Relaxed crystal structures

NaTaSe2 (P63/mmc), relaxed in r2SCAN+rVV10:
{"group": "P6_3/mmc", "cell": {"a": 3.522, "c": 14.816}, "sites": [["Na", "2a", 0, 0, 0], ["Ta", "2b", 0, 0, 0.25], ["Se", "4f", "1/3", "2/3", 0.1391]]}

KTaSe2 (P63/mmc), relaxed in r2SCAN+rVV10:
{"group": "P6_3/mmc", "cell": {"a": 3.563, "c": 16.206}, "sites": [["K", "2a", 0, 0, 0], ["Ta", "2b", 0, 0, 0.25], ["Se", "4f", "1/3", "2/3", 0.1497]]}

KRhSe2 (R-3m), relaxed in r2SCAN+rVV10:
{"group": "R-3m", "cell": {"a": 3.837, "c": 21.144}, "sites": [["Rh", "3a", 0, 0, 0], ["K", "3b", 0, 0, 0.5], ["Se", "6c", 0, 0, 0.2759]]}

LiIrSe2 (P-3m1), relaxed in r2SCAN+rVV10:
{"group": "P-3m1", "cell": {"a": 3.793, "c": 5.721}, "sites": [["Li", "1a", 0, 0, 0], ["Ir", "1b", 0, 0, 0.5], ["Se", "2d", "1/3", "2/3", 0.2834]]}

NaIrSe2 (P63/mmc), relaxed in r2SCAN+rVV10:
{"group": "P6_3/mmc", "cell": {"a": 3.787, "c": 13.28}, "sites": [["Ir", "2a", 0, 0, 0], ["Na", "2b", 0, 0, 0.25], ["Se", "4f", "1/3", "2/3", 0.0935]]}

NaIrSe2 (Fd-3m), relaxed in r2SCAN+rVV10:
{"group": "Fd-3m", "origin": 2, "cell": {"a": 10.814}, "sites": [["Na", "16c", 0, 0, 0], ["Ir", "16d", 0.5, 0.5, 0.5], ["Se", "32e", 0.2679, 0.2679, 0.2679]]}
